Relaxed surfaces of InVTe2O8 (P21/c)

Miller indices refer to the conventional cell with roughly a = 7.9 Å, b = 5.1 Å, c = 17.9 Å, beta = 111.8°. A slab's termination, or an adsorbate's site, needn't be the most stable one. Unless it was free, the lattice is the bulk crystal's, which may come from another functional.

A (100) slab (4 In, 32 O, 8 Te and 4 V atoms), relaxed in r2SCAN+rVV10:
48
Lattice="5.1219 0 0 0 17.8937 0 0 0 21.1289" pbc="T T F"
O 3.333 6.148 7.389
O 4.35 15.095 7.389
O 2.298 2.113 7.974
Te 1.458 3.929 8.024
O 0.263 11.059 7.974
Te 1.103 12.875 8.024
O 4.811 8.43 8.054
O 2.872 17.376 8.054
O 4.99 3.124 8.534
V 4.219 6.799 8.549
O 2.693 12.071 8.534
V 3.464 15.746 8.549
O 0.52 5.765 8.812
O 2.041 14.712 8.812
Te 1.795 0.654 9.125
Te 0.766 9.601 9.125
O 2.346 4.163 9.702
O 0.215 13.109 9.702
O 3.267 6.955 9.971
O 4.416 15.902 9.971
O 3.213 1.079 10.31
O 4.47 10.026 10.31
In 4.098 3.035 10.393
In 3.585 11.981 10.393
In 1.537 5.912 10.736
In 1.024 14.859 10.736
O 0.652 7.868 10.819
O 1.909 16.815 10.819
O 0.706 1.991 11.158
O 1.855 10.938 11.158
O 4.907 4.784 11.427
O 2.776 13.731 11.427
Te 4.356 8.292 12.004
Te 3.327 17.239 12.004
O 3.081 3.182 12.317
O 4.602 12.128 12.317
V 1.658 2.148 12.58
O 2.429 5.822 12.595
V 0.903 11.094 12.58
O 0.132 14.769 12.595
O 2.25 0.517 13.075
Te 4.019 5.018 13.105
O 0.311 9.464 13.075
Te 3.664 13.965 13.105
O 4.859 6.834 13.155
O 2.824 15.781 13.155
O 0.772 2.799 13.74
O 1.789 11.746 13.74

A (100) slab with H added as an adsorbate (1 H, 4 In, 32 O, 8 Te and 4 V atoms, net moment 1 μB), relaxed in r2SCAN+rVV10 with the first 24 atoms held:
49
Lattice="5.1219 0 0 0 17.8937 0 0 0 21.1289" pbc="T T F"
O 3.333 6.148 6.139
O 4.35 15.095 6.139
O 2.298 2.113 6.724
O 0.263 11.059 6.724
Te 1.458 3.929 6.774
O 4.811 8.43 6.804
Te 1.103 12.875 6.774
O 2.872 17.376 6.804
O 4.99 3.124 7.284
V 4.219 6.799 7.299
O 2.693 12.071 7.284
V 3.464 15.746 7.299
O 0.52 5.765 7.562
O 2.041 14.712 7.562
Te 1.795 0.654 7.875
Te 0.766 9.601 7.875
O 2.346 4.163 8.452
O 0.215 13.109 8.452
O 3.267 6.955 8.721
O 4.416 15.902 8.721
O 3.213 1.079 9.06
In 4.098 3.035 9.143
O 4.47 10.026 9.06
In 3.585 11.981 9.143
In 1.535 5.91 9.487
In 1.016 14.864 9.49
O 0.643 7.857 9.593
O 1.905 16.818 9.56
O 0.703 1.991 9.911
O 1.928 10.83 9.903
O 4.902 4.781 10.184
O 2.716 13.698 10.201
Te 4.314 8.244 10.756
Te 3.316 17.227 10.761
O 3.082 3.171 11.068
O 4.571 12.162 11.069
V 0.842 11.033 11.219
V 1.654 2.143 11.333
O 2.423 5.806 11.349
O 0.088 14.791 11.334
O 2.24 0.514 11.828
Te 4.01 4.994 11.862
O 4.84 6.815 11.934
O 0.181 9.46 11.859
Te 3.643 13.95 11.858
O 2.782 15.775 11.894
O 0.772 2.799 12.495
O 1.823 11.722 12.586
H 2.234 11.087 13.186

A (100) slab with H added as an adsorbate (1 H, 4 In, 32 O, 8 Te and 4 V atoms, net moment 1 μB), relaxed in r2SCAN+rVV10 with the first 24 atoms held:
49
Lattice="5.1219 0 0 0 17.8937 0 0 0 21.1289" pbc="T T F"
O 3.333 6.148 6.139
O 4.35 15.095 6.139
O 2.298 2.113 6.724
O 0.263 11.059 6.724
Te 1.458 3.929 6.774
O 4.811 8.43 6.804
Te 1.103 12.875 6.774
O 2.872 17.376 6.804
O 4.99 3.124 7.284
V 4.219 6.799 7.299
O 2.693 12.071 7.284
V 3.464 15.746 7.299
O 0.52 5.765 7.562
O 2.041 14.712 7.562
Te 1.795 0.654 7.875
Te 0.766 9.601 7.875
O 2.346 4.163 8.452
O 0.215 13.109 8.452
O 3.267 6.955 8.721
O 4.416 15.902 8.721
O 3.213 1.079 9.06
In 4.098 3.035 9.143
O 4.47 10.026 9.06
In 3.585 11.981 9.143
In 1.541 5.948 9.48
In 0.996 14.82 9.493
O 0.659 7.896 9.576
O 1.872 16.8 9.61
O 1.905 10.901 9.843
O 0.692 1.978 9.891
O 4.922 4.792 10.18
O 2.799 13.768 10.229
Te 3.288 17.292 10.74
Te 4.405 8.395 10.794
O 3.061 3.19 11.047
O 4.584 12.135 11.097
V 1.638 2.204 11.316
O 2.432 5.84 11.344
V 1.114 11.165 11.376
O 0.045 14.851 11.356
O 2.242 0.571 11.816
O 0.4 9.502 11.842
Te 4.046 5.096 11.855
O 4.879 6.874 11.925
Te 3.743 13.683 11.889
O 2.69 15.887 12.04
H 1.714 15.836 12.098
O 0.751 2.844 12.48
O 1.951 12.105 12.459

A (100) slab (4 In, 32 O, 8 Te and 4 V atoms), relaxed in HSE06+D4 with the first 24 atoms held:
48
Lattice="5.1219 0 0 0 17.8937 0 0 0 21.1289" pbc="T T F"
O 3.333 6.148 6.139
O 4.35 15.095 6.139
O 2.298 2.113 6.724
O 0.263 11.059 6.724
Te 1.458 3.929 6.774
O 4.811 8.43 6.804
Te 1.103 12.875 6.774
O 2.872 17.376 6.804
O 4.99 3.124 7.284
V 4.219 6.799 7.299
O 2.693 12.071 7.284
V 3.464 15.746 7.299
O 0.52 5.765 7.562
O 2.041 14.712 7.562
Te 1.795 0.654 7.875
Te 0.766 9.601 7.875
O 2.346 4.163 8.452
O 0.215 13.109 8.452
O 3.267 6.955 8.721
O 4.416 15.902 8.721
O 3.213 1.079 9.06
In 4.098 3.035 9.143
O 4.47 10.026 9.06
In 3.585 11.981 9.143
In 1.535 5.914 9.473
In 1.026 14.861 9.473
O 0.643 7.866 9.55
O 1.918 16.813 9.55
O 0.711 2.001 9.913
O 1.85 10.948 9.913
O 4.903 4.783 10.167
O 2.779 13.73 10.167
Te 4.36 8.29 10.732
Te 3.323 17.237 10.732
O 3.075 3.187 11.055
O 4.608 12.133 11.055
V 1.667 2.146 11.316
O 2.43 5.819 11.319
V 0.894 11.093 11.316
O 0.131 14.766 11.319
O 2.264 0.521 11.792
Te 4.011 5.023 11.825
O 0.297 9.468 11.792
Te 3.672 13.97 11.825
O 4.84 6.832 11.875
O 2.843 15.779 11.875
O 0.798 2.776 12.475
O 1.763 11.723 12.475

A (100) slab with H added as an adsorbate (1 H, 4 In, 32 O, 8 Te and 4 V atoms, net moment 1 μB), relaxed in HSE06+D4 with the first 24 atoms held:
49
Lattice="5.1219 0 0 0 17.8937 0 0 0 21.1289" pbc="T T F"
O 3.333 6.148 6.139
O 4.35 15.095 6.139
O 2.298 2.113 6.724
O 0.263 11.059 6.724
Te 1.458 3.929 6.774
O 4.811 8.43 6.804
Te 1.103 12.875 6.774
O 2.872 17.376 6.804
O 4.99 3.124 7.284
V 4.219 6.799 7.299
O 2.693 12.071 7.284
V 3.464 15.746 7.299
O 0.52 5.765 7.562
O 2.041 14.712 7.562
Te 1.795 0.654 7.875
Te 0.766 9.601 7.875
O 2.346 4.163 8.452
O 0.215 13.109 8.452
O 3.267 6.955 8.721
O 4.416 15.902 8.721
O 3.213 1.079 9.06
In 4.098 3.035 9.143
O 4.47 10.026 9.06
In 3.585 11.981 9.143
In 1.532 5.912 9.474
In 1.019 14.865 9.477
O 1.914 16.816 9.542
O 0.635 7.856 9.575
O 0.708 2.001 9.917
O 1.917 10.847 9.903
O 4.898 4.78 10.173
O 2.723 13.701 10.188
Te 4.322 8.248 10.736
Te 3.312 17.225 10.739
O 3.075 3.178 11.057
O 4.572 12.166 11.06
V 0.837 11.039 11.208
V 1.662 2.141 11.319
O 2.424 5.804 11.323
O 0.089 14.784 11.308
O 2.254 0.519 11.795
Te 4.002 5 11.832
O 0.175 9.463 11.825
Te 3.651 13.954 11.827
O 4.822 6.814 11.903
O 2.803 15.773 11.865
O 0.797 2.776 12.48
O 1.808 11.708 12.578
H 2.194 11.074 13.187
